Relaxed crystal structures

CsAuSnSe3 (C2/m), relaxed in r2SCAN+rVV10:
{"group": "C2/m", "cell": {"a": 14.252, "b": 7.824, "c": 7.687, "beta": 111.21}, "sites": [["Cs", "4i", 0.1536, 0, 0.764], ["Au", "4g", 0, 0.211, 0], ["Sn", "4i", 0.42, 0, 0.6228], ["Se", "4i", 0.3859, 0, 0.2674], ["Se", "8j", 0.1413, 0.2207, 0.2929]]}

CsAuSnTe3 (C2/m), relaxed in r2SCAN+rVV10:
{"group": "C2/m", "cell": {"a": 15.178, "b": 8.415, "c": 7.72, "beta": 108.23}, "sites": [["Cs", "4i", 0.1474, 0, 0.7613], ["Au", "4g", 0, 0.1907, 0], ["Sn", "4i", 0.4174, 0, 0.6284], ["Te", "4i", 0.3887, 0, 0.2508], ["Te", "8j", 0.1473, 0.2148, 0.2807]]}

RbAuSnSe3 (C2/m), relaxed in r2SCAN+rVV10:
{"group": "C2/m", "cell": {"a": 14.157, "b": 7.774, "c": 7.401, "beta": 109.31}, "sites": [["Rb", "4i", 0.1568, 0, 0.7618], ["Au", "4g", 0, 0.2018, 0], ["Sn", "4i", 0.4179, 0, 0.6266], ["Se", "4i", 0.3889, 0, 0.2622], ["Se", "8j", 0.1462, 0.22, 0.2858]]}

RbAuSnSe3 (P4cc), relaxed in r2SCAN+rVV10:
{"group": "P4cc", "cell": {"a": 8.493, "c": 19.98}, "sites": [["Rb", "2a", 0, 0, 0], ["Rb", "2a", 0, 0, 0.1992], ["Rb", "2b", 0.5, 0.5, 0.0493], ["Rb", "2b", 0.5, 0.5, 0.3426], ["Au", "8d", 0.0051, 0.3196, 0.3532], ["Sn", "4c", 0, 0.5, 0.0151], ["Sn", "4c", 0, 0.5, 0.1928], ["Se", "8d", 0.1504, 0.3331, 0.1037], ["Se", "8d", 0.1811, 0.3241, 0.7604], ["Se", "8d", 0.1886, 0.3314, 0.4471]]}

CsAuGeSe3 (C2/m), relaxed in r2SCAN+rVV10:
{"group": "C2/m", "cell": {"a": 13.637, "b": 7.581, "c": 7.894, "beta": 110.79}, "sites": [["Cs", "4i", 0.1498, 0, 0.7537], ["Au", "4g", 0, 0.2313, 0], ["Ge", "4i", 0.4267, 0, 0.6173], ["Se", "4i", 0.3857, 0, 0.2929], ["Se", "8j", 0.1316, 0.2331, 0.3009]]}

CsAuSiSe3 (C2/m), relaxed in r2SCAN+rVV10:
{"group": "C2/m", "cell": {"a": 13.39, "b": 7.515, "c": 7.97, "beta": 110.44}, "sites": [["Cs", "4i", 0.1494, 0, 0.754], ["Au", "4g", 0, 0.2508, 0], ["Si", "4i", 0.4321, 0, 0.6165], ["Se", "4i", 0.3846, 0, 0.3065], ["Se", "8j", 0.1258, 0.2425, 0.304]]}

CsAuSnS3 (C2/m), relaxed in r2SCAN+rVV10:
{"group": "C2/m", "cell": {"a": 13.677, "b": 7.509, "c": 7.746, "beta": 114.28}, "sites": [["Cs", "4i", 0.1598, 0, 0.7641], ["Au", "4g", 0, 0.2213, 0], ["Sn", "4i", 0.4216, 0, 0.617], ["S", "4i", 0.3826, 0, 0.2772], ["S", "8j", 0.1348, 0.225, 0.3004]]}

CsAuGeSe3 (C2/m), relaxed in HSEsol:
{"group": "C2/m", "cell": {"a": 13.601, "b": 7.579, "c": 8.041, "beta": 110.71}, "sites": [["Cs", "4i", 0.1487, 0, 0.7386], ["Au", "4g", 0, 0.2362, 0], ["Ge", "4i", 0.4308, 0, 0.6208], ["Se", "4i", 0.3838, 0, 0.3043], ["Se", "8j", 0.1266, 0.2359, 0.2971]]}

CsAuSnSe3 (C2/m), relaxed in HSEsol:
{"group": "C2/m", "cell": {"a": 14.217, "b": 7.8, "c": 7.835, "beta": 111.86}, "sites": [["Cs", "4i", 0.1554, 0, 0.756], ["Au", "4g", 0, 0.2157, 0], ["Sn", "4i", 0.4231, 0, 0.6238], ["Se", "4i", 0.3841, 0, 0.2759], ["Se", "8j", 0.1378, 0.2228, 0.2937]]}
